Relaxed structures: In0.9375Ga0.0625As/AlAs on In0.49Ga0.51As(110)

Each layer is strained to the substrate's lattice, and an alloy is one quasirandom cell.

Bulk In0.9375Ga0.0625As, strained in its (110) plane (In0.9375Ga0.0625As), relaxed in r2SCAN+rVV10:
{"group": "Pmm2", "cell": {"a": 8.293, "b": 8.792, "c": 11.728}, "sites": [["As", "2e", 0.2388, 0, 0.3703], ["As", "2e", 0.2503, 0, 0.8775], ["As", "2f", 0.2487, 0.5, 0.8806], ["As", "2f", 0.2497, 0.5, 0.3775], ["As", "2g", 0, 0.2377, 0.1355], ["As", "2g", 0, 0.2501, 0.6278], ["As", "2h", 0.5, 0.2493, 0.6252], ["As", "2h", 0.5, 0.2502, 0.1277], ["Ga", "1a", 0, 0, 0.2492], ["In", "1a", 0, 0, 0.747], ["In", "1b", 0, 0.5, 0.2462], ["In", "1b", 0, 0.5, 0.7478], ["In", "1c", 0.5, 0, 0.247], ["In", "1c", 0.5, 0, 0.7462], ["In", "1d", 0.5, 0.5, 0.2471], ["In", "1d", 0.5, 0.5, 0.7478], ["In", "4i", 0.2469, 0.2478, 0.9997], ["In", "4i", 0.2479, 0.2478, 0.4947]]}

A superlattice of the two layers (32 Al, 64 As, 2 Ga and 30 In atoms), relaxed in r2SCAN:
128
Lattice="8.2929 0 0 0 11.728 0 0 0 33.33" pbc="T T T"
As 2.073 4.266 1.048
As 6.22 4.276 1.025
As 2.073 10.152 1.021
In 4.148 -0.001 1.066
In 8.292 -0.001 1.066
In 0.002 5.851 1.06
In 4.145 5.851 1.06
As 6.22 10.146 1.061
As 4.153 1.348 3.313
As 8.287 1.348 3.313
In 2.073 2.907 3.306
In 6.22 2.91 3.266
As 4.148 7.23 3.283
As 8.292 7.23 3.283
In 2.073 8.777 3.255
In 6.22 8.781 3.318
As 2.073 4.347 5.507
As 6.22 4.308 5.478
In 4.165 5.876 5.518
In 8.274 5.876 5.518
As 2.073 10.159 5.474
In 4.17 11.669 5.525
In 8.27 11.669 5.525
As 6.22 10.075 5.622
As 0.004 1.377 7.704
As 4.143 1.377 7.704
In 2.073 2.923 7.698
In 6.22 2.911 7.686
As 4.24 7.325 7.708
As 8.2 7.325 7.708
Ga 6.22 8.749 7.712
In 2.073 8.774 7.69
As 6.22 10.082 9.8
As 2.073 4.335 9.896
As 6.22 4.303 9.896
In 4.163 5.868 9.892
In 8.276 5.868 9.892
As 2.073 10.17 9.897
In 4.171 11.676 9.89
In 8.268 11.676 9.89
As 4.158 1.341 12.115
As 8.281 1.341 12.115
In 2.073 2.899 12.101
In 6.22 2.904 12.102
As 4.149 7.237 12.118
As 8.29 7.237 12.118
In 2.073 8.772 12.1
In 6.22 8.78 12.103
As 2.073 4.334 14.307
As 6.22 4.301 14.309
As 2.073 10.166 14.305
In 4.171 11.681 14.344
In 8.269 11.681 14.344
In 4.165 5.876 14.351
In 8.275 5.876 14.351
As 6.22 10.079 14.405
In 2.073 2.937 16.514
In 6.22 2.928 16.53
In 2.073 8.792 16.525
Ga 6.22 8.782 16.516
As 0.003 1.359 16.555
As 4.144 1.359 16.555
As 4.241 7.312 16.56
As 8.198 7.312 16.56
As 6.22 10.285 18.515
As 2.073 4.548 18.602
As 6.22 4.515 18.634
Al 4.164 5.912 18.577
Al 8.275 5.912 18.577
As 2.073 10.367 18.635
Al 4.161 11.714 18.569
Al 8.279 11.714 18.569
As 4.152 1.542 20.503
As 8.287 1.542 20.503
Al 2.073 2.971 20.512
Al 6.22 2.965 20.545
As 0.001 7.417 20.533
As 4.146 7.417 20.533
Al 6.22 8.827 20.514
Al 2.073 8.832 20.553
Al 0.001 0.046 22.483
Al 4.146 0.046 22.483
As 2.073 4.465 22.492
As 6.22 4.472 22.507
Al 0.001 5.898 22.491
Al 4.145 5.898 22.491
As 2.073 10.345 22.509
As 6.22 10.345 22.477
As -0.001 1.542 24.456
As 4.147 1.542 24.456
Al 2.073 2.97 24.465
Al 6.22 2.972 24.472
As 0.001 7.406 24.456
As 4.146 7.406 24.456
Al 2.073 8.837 24.47
Al 6.22 8.838 24.451
Al 0 0.039 26.423
Al 4.147 0.039 26.423
As 2.073 4.474 26.435
As 6.22 4.475 26.438
Al -0.001 5.905 26.425
Al 4.147 5.905 26.425
As 2.073 10.338 26.438
As 6.22 10.336 26.429
As 0 1.541 28.391
As 4.147 1.541 28.391
Al 2.073 2.971 28.406
Al 6.22 2.97 28.405
As 0 7.407 28.391
As 4.146 7.407 28.391
Al 2.073 8.835 28.405
Al 6.22 8.835 28.405
Al 0 0.03 30.352
Al 4.147 0.03 30.352
As 2.073 4.479 30.378
As 6.22 4.48 30.373
Al 0 5.897 30.353
Al 4.147 5.897 30.353
As 2.073 10.342 30.373
As 6.22 10.34 30.382
As 0 1.568 32.274
As 4.147 1.568 32.274
Al 2.073 2.943 32.322
Al 6.22 2.942 32.311
As 0 7.432 32.277
As 4.146 7.432 32.277
Al 2.073 8.808 32.314
Al 6.22 8.809 32.334
